Relaxed surfaces of CsTa2Se4 (Pmm2)

Miller indices refer to the conventional cell with roughly a = 7.0 Å, b = 9.2 Å, c = 6.1 Å. A slab's termination, or an adsorbate's site, needn't be the most stable one. Unless it was free, the lattice is the bulk crystal's, which may come from another functional.

A (010) slab with Se8Ta4 beyond the crystal's formula (6 Cs, 32 Se and 16 Ta atoms), relaxed in r2SCAN:
54
Lattice="7.0317 0 0 0 12.1646 0 0 0 34.6031" pbc="T T F"
Cs 0 6.065 8.408
Se 0 2.031 11.021
Se 3.516 8.112 11.017
Se 3.516 2.007 11.12
Se 1.77 5.062 11.137
Se 5.261 5.062 11.137
Se 0 8.125 11.122
Se 1.779 11.174 11.118
Se 5.252 11.174 11.118
Ta 1.679 1.074 12.728
Ta 5.353 1.074 12.728
Ta 0 3.962 12.73
Ta 1.834 7.149 12.728
Ta 5.198 7.149 12.728
Ta 3.516 10.045 12.724
Ta 0 10.168 12.719
Ta 3.516 4.022 12.753
Se 0 8.131 14.337
Se 1.773 11.164 14.348
Se 5.259 11.164 14.348
Se 3.516 1.98 14.369
Se 0 2.055 14.45
Se 1.745 5.08 14.351
Se 5.287 5.08 14.351
Se 3.516 8.091 14.439
Cs 0 0.079 17.302
Cs 3.516 3.893 17.302
Cs 0 6.281 17.302
Cs 3.516 10.059 17.302
Se 3.516 1.98 20.234
Se 0 2.055 20.153
Se 3.516 8.091 20.164
Se 1.745 5.08 20.252
Se 5.287 5.08 20.252
Se 0 8.131 20.266
Se 1.773 11.164 20.255
Se 5.259 11.164 20.255
Ta 1.679 1.074 21.875
Ta 5.353 1.074 21.875
Ta 0 3.962 21.873
Ta 3.516 4.022 21.85
Ta 1.834 7.149 21.875
Ta 5.198 7.149 21.875
Ta 3.516 10.045 21.879
Ta 0 10.168 21.884
Se 3.516 2.007 23.483
Se 1.77 5.062 23.466
Se 5.261 5.062 23.466
Se 0 8.125 23.481
Se 1.779 11.174 23.485
Se 5.252 11.174 23.485
Se 0 2.031 23.582
Se 3.516 8.112 23.586
Cs 0 6.065 26.195

A (010) slab with Se8Ta4 beyond the crystal's formula (2 Cs, 16 Se and 8 Ta atoms), relaxed in r2SCAN:
26
Lattice="6.0823 0 0 0 7.0317 0 0 0 28.8118" pbc="T T F"
Se 4.057 0 8.159
Se 0.998 1.764 8.226
Se 4.077 3.516 8.173
Se 0.998 5.267 8.226
Ta 2.081 0 9.811
Ta 5.007 1.741 9.82
Ta 2.1 3.516 9.821
Ta 5.007 5.291 9.82
Se 1.005 1.76 11.441
Se 1.005 5.272 11.441
Se 4.031 0 11.505
Se 4.095 3.516 11.497
Cs 5.974 0 14.406
Cs 2.159 3.516 14.406
Se 4.031 0 17.307
Se 4.095 3.516 17.315
Se 1.005 1.76 17.37
Se 1.005 5.272 17.37
Ta 2.081 0 19
Ta 5.007 1.741 18.992
Ta 2.1 3.516 18.991
Ta 5.007 5.291 18.992
Se 0.998 1.764 20.586
Se 4.077 3.516 20.639
Se 0.998 5.267 20.586
Se 4.057 0 20.653

A (010) slab (8 Cs, 32 Se and 16 Ta atoms), relaxed in r2SCAN:
56
Lattice="7.0317 0 0 0 12.1646 0 0 0 34.6031" pbc="T T F"
Cs 0 4.159 8.499
Cs 3.516 10.197 8.491
Se 3.516 2.098 11.013
Se 0 8.178 11.003
Se 0 2.07 11.123
Se 1.795 5.155 11.14
Se 5.236 5.155 11.14
Se 3.516 8.134 11.128
Se 1.732 11.243 11.123
Se 5.3 11.243 11.123
Ta 1.838 1.142 12.738
Ta 5.194 1.142 12.738
Ta 0 4.128 12.736
Ta 1.664 7.222 12.744
Ta 5.368 7.222 12.744
Ta 0 10.111 12.724
Ta 3.516 10.194 12.731
Ta 3.516 4.007 12.756
Se 1.746 11.226 14.341
Se 5.286 11.226 14.341
Se 0 2.106 14.355
Se 1.769 5.146 14.36
Se 5.262 5.146 14.36
Se 3.516 8.144 14.354
Se 3.516 2.063 14.46
Se 0 8.215 14.453
Cs 0 0.196 17.282
Cs 3.516 4.001 17.338
Cs 0 6.278 17.321
Cs 3.516 10.083 17.265
Se 3.516 8.145 20.143
Se 0 2.132 20.15
Se 3.516 2.062 20.249
Se 0 8.188 20.248
Se 1.769 11.229 20.243
Se 5.262 11.229 20.243
Se 1.746 5.144 20.262
Se 5.286 5.144 20.262
Ta 3.516 10.089 21.848
Ta 1.664 1.14 21.859
Ta 5.368 1.14 21.859
Ta 0 4.029 21.879
Ta 3.516 4.112 21.873
Ta 1.838 7.224 21.865
Ta 5.194 7.224 21.865
Ta 0 10.21 21.867
Se 3.516 2.052 23.475
Se 1.732 5.161 23.48
Se 5.3 5.161 23.48
Se 0 8.153 23.48
Se 1.795 11.238 23.463
Se 5.236 11.238 23.463
Se 0 2.095 23.6
Se 3.516 8.181 23.59
Cs 3.516 4.115 26.112
Cs 0 10.242 26.104

A (010) slab (4 Cs, 16 Se and 8 Ta atoms), relaxed in r2SCAN:
28
Lattice="6.0823 0 0 0 7.0317 0 0 0 34.6031" pbc="T T F"
Cs 0.085 0 8.536
Se 3.998 0 11.068
Se 1.007 1.797 11.14
Se 4.06 3.516 11.07
Se 1.007 5.235 11.14
Ta 2.03 0 12.74
Ta 5.004 1.742 12.73
Ta 5.004 5.29 12.73
Ta 2.097 3.516 12.76
Se 4.009 0 14.391
Se 0.987 1.762 14.359
Se 4.096 3.516 14.399
Se 0.987 5.27 14.359
Cs 5.922 0 17.302
Cs 2.157 3.516 17.302
Se 4.009 0 20.212
Se 0.987 1.762 20.244
Se 4.096 3.516 20.204
Se 0.987 5.27 20.244
Ta 2.097 3.516 21.843
Ta 2.03 0 21.863
Ta 5.004 1.742 21.873
Ta 5.004 5.29 21.873
Se 3.998 0 23.535
Se 1.007 1.797 23.463
Se 4.06 3.516 23.533
Se 1.007 5.235 23.463
Cs 0.085 0 26.068
